Relaxed structures: Fd-3m LaRu2(100) on Fm-3m ScAs(100)

1 cell of LaRu2(100) on 2 of ScAs(100), with [01-1] along [001]; the film is strained by +1.0% and +1.0% in the plane and −2.1% along its normal. The learned potential PET-MAD placed the film on the substrate, for up to three pairs of terminations. DFT then relaxed up to 6 Å on each side of the interface, with the rest of the substrate held and the rest of the film rigid, and the same atoms of each slab alone.

The interface (10 As, 7 La, 14 Ru and 10 Sc atoms), relaxed in r2SCAN+rVV10:
41
Lattice="3.868 3.868 0 -3.868 3.868 0 0 0 38.4" pbc="T T F"
As -1.932 1.936 6.749
As 1.936 1.936 6.749
Sc -0.002 0.005 6.929
Sc -0.002 3.873 6.929
Sc -1.934 1.936 9.547
Sc 1.934 1.936 9.547
As -0.001 0.001 9.568
As -0.001 3.869 9.568
Sc 0 0 12.286
As -1.934 1.934 12.286
As 1.934 1.934 12.286
Sc 0 3.868 12.286
As 0.01 3.857 14.963
As 3.855 3.879 15.031
Sc -1.923 5.79 15.007
Sc 1.921 5.813 15.02
Sc -0.015 3.876 17.552
As -1.911 5.776 17.841
Sc 0.01 7.722 17.751
As 1.963 5.768 18.033
Ru -1.929 3.852 19.689
Ru 0.011 5.799 19.69
La 0.958 2.901 20.53
Ru 3.859 3.866 21.376
Ru 2.136 5.594 21.408
La -0.87 4.722 22.481
Ru 0.167 1.812 23.404
Ru 2.049 3.696 23.39
La 1.118 6.59 24.243
Ru 0.152 3.654 25.304
Ru -1.758 5.62 25.268
La 3.075 4.615 26.205
Ru -1.782 3.632 27.076
Ru 0.208 5.647 27.088
La 1.134 2.693 27.991
Ru 2.078 5.627 29.088
Ru 0.198 7.495 29.111
La -0.802 4.633 29.85
Ru 0.251 1.84 30.716
Ru 2.023 3.581 30.722
La 1.155 6.548 31.742

The strained slab of Fd-3m LaRu2(100) alone (7 La and 14 Ru atoms), relaxed in r2SCAN+rVV10:
21
Lattice="3.868 3.868 0 -3.868 3.868 0 0 0 25.6" pbc="T T F"
La 1.093 2.772 6.815
Ru -1.725 3.817 6.945
Ru 0.1 5.652 6.95
Ru 0.003 0.014 8.288
Ru -1.669 1.683 8.285
La -0.831 4.71 9.409
Ru 0.226 1.899 10.212
Ru 1.983 3.661 10.197
La 1.095 6.63 11.194
Ru 0.099 3.712 12.237
Ru -1.811 5.677 12.201
La 3.022 4.673 13.139
Ru -1.835 3.689 14.01
Ru 0.156 5.704 14.022
La 1.082 2.75 14.925
Ru 2.026 5.684 16.022
Ru 0.145 7.553 16.045
La -0.854 4.69 16.784
Ru 0.198 1.898 17.649
Ru 1.97 3.638 17.656
La 1.102 6.606 18.675

The interface (10 As, 7 La, 14 Ru and 10 Sc atoms), relaxed in r2SCAN+rVV10:
41
Lattice="3.868 3.868 0 -3.868 3.868 0 0 0 40.32" pbc="T T F"
As -1.932 1.936 7.35
As 1.936 1.936 7.35
Sc -0.002 0.005 7.53
Sc -0.002 3.873 7.53
Sc -1.934 1.936 10.148
Sc 1.934 1.936 10.148
As -0.001 0.001 10.169
As -0.001 3.869 10.169
Sc 0 0 12.887
As -1.934 1.934 12.887
As 1.934 1.934 12.887
Sc 0 3.868 12.887
As 0.009 0.011 15.569
Sc -1.934 1.938 15.617
Sc 1.94 1.958 15.612
As -0.005 3.881 15.639
Sc -0.03 0.035 18.16
Sc 0.038 3.881 18.312
As 1.961 1.979 18.439
As -1.939 1.992 18.615
Ru 2.083 3.968 20.339
La -2.416 4.356 21.04
Ru 0.459 3.343 22.019
Ru -1.165 1.554 22.16
La -0.403 6.12 23.014
Ru 0.513 1.271 23.96
Ru -1.496 3.305 24.023
La 1.505 4.161 24.915
Ru 0.604 7.091 25.845
Ru -1.338 5.214 25.866
La -0.382 2.261 26.794
Ru 0.588 5.191 27.74
Ru 2.498 3.225 27.776
La -2.333 4.199 28.682
Ru 0.726 3.396 29.645
Ru 2.491 5.182 29.707
La -0.4 6.144 30.691
Ru 0.52 1.488 31.506
Ru -1.196 3.19 31.507
La 1.639 4.318 32.746
Ru -2.991 3.548 32.988

The strained slab of Fd-3m LaRu2(100) alone (7 La and 14 Ru atoms), relaxed in r2SCAN+rVV10:
21
Lattice="3.868 3.868 0 -3.868 3.868 0 0 0 25.6" pbc="T T F"
Ru 2.212 3.784 6.57
La -2.292 4.401 6.909
Ru -1.193 1.615 8.106
Ru 0.481 3.332 8.071
La -0.328 6.278 8.965
Ru 0.657 1.398 9.909
Ru -1.419 3.496 9.972
La 1.588 4.33 10.933
Ru -3.234 3.349 11.844
Ru -1.308 5.34 11.865
La -0.351 2.387 12.793
Ru 0.618 5.317 13.739
Ru 2.528 3.351 13.775
La -2.303 4.325 14.681
Ru 0.756 3.522 15.644
Ru -1.347 1.44 15.706
La -0.37 6.27 16.69
Ru 0.551 1.614 17.506
Ru -1.166 3.316 17.506
La 1.669 4.444 18.745
Ru -2.961 3.674 18.988

The interface (10 As, 7 La, 14 Ru and 10 Sc atoms), relaxed in r2SCAN+rVV10:
41
Lattice="3.868 3.868 0 -3.868 3.868 0 0 0 38.4" pbc="T T F"
As -1.932 1.936 6.807
As 1.936 1.936 6.807
Sc -0.002 0.005 6.987
Sc -0.002 3.873 6.987
As -0.001 0.001 9.627
Sc -1.934 1.936 9.605
Sc 1.934 1.936 9.605
As -0.001 3.869 9.627
Sc 0 0 12.345
As -1.934 1.934 12.345
As 1.934 1.934 12.345
Sc 0 3.868 12.345
Sc -1.939 1.939 14.981
Sc -1.93 5.798 15.029
As -0.001 3.869 15.116
As -3.86 3.859 15.16
As -1.846 1.846 17.562
Sc -0.09 3.956 17.794
Sc -3.711 3.712 18.082
As 1.847 2.022 18.65
La 2.295 5.43 20.343
Ru -2.419 4.419 20.716
Ru -0.553 6.284 20.72
La 0.538 3.314 21.905
Ru 3.467 4.248 22.682
Ru 1.44 6.278 22.689
La -1.393 5.243 23.66
Ru -0.45 2.302 24.607
Ru 1.569 4.327 24.601
La 0.564 7.156 25.464
Ru 1.534 2.35 26.41
Ru -0.424 4.253 26.445
La -1.364 1.367 27.404
Ru -2.25 4.351 28.353
Ru -0.455 6.173 28.366
La 0.58 3.325 29.188
Ru -0.27 0.297 30.296
Ru -2.435 2.483 30.294
Ru -0.312 2.442 31.642
Ru 1.517 4.247 31.653
La -1.36 5.257 31.669

The strained slab of Fd-3m LaRu2(100) alone (7 La and 14 Ru atoms), relaxed in r2SCAN+rVV10:
21
Lattice="3.868 3.868 0 -3.868 3.868 0 0 0 25.6" pbc="T T F"
La -2.144 2.162 6.717
Ru -2.319 4.37 8.029
Ru -0.486 6.203 8.039
La 0.592 3.286 8.818
Ru -0.468 0.484 9.621
Ru 1.591 6.139 9.782
La -1.325 5.189 10.764
Ru -0.343 2.288 11.664
Ru 1.593 4.231 11.657
La 0.601 7.125 12.559
Ru 1.571 2.318 13.505
Ru -0.387 4.221 13.54
La -1.327 1.335 14.499
Ru -2.213 4.319 15.448
Ru -0.417 6.142 15.46
La 0.617 3.293 16.283
Ru -0.233 0.265 17.391
Ru -2.397 2.451 17.389
Ru -0.274 2.41 18.737
Ru 1.554 4.215 18.748
La -1.323 5.225 18.764
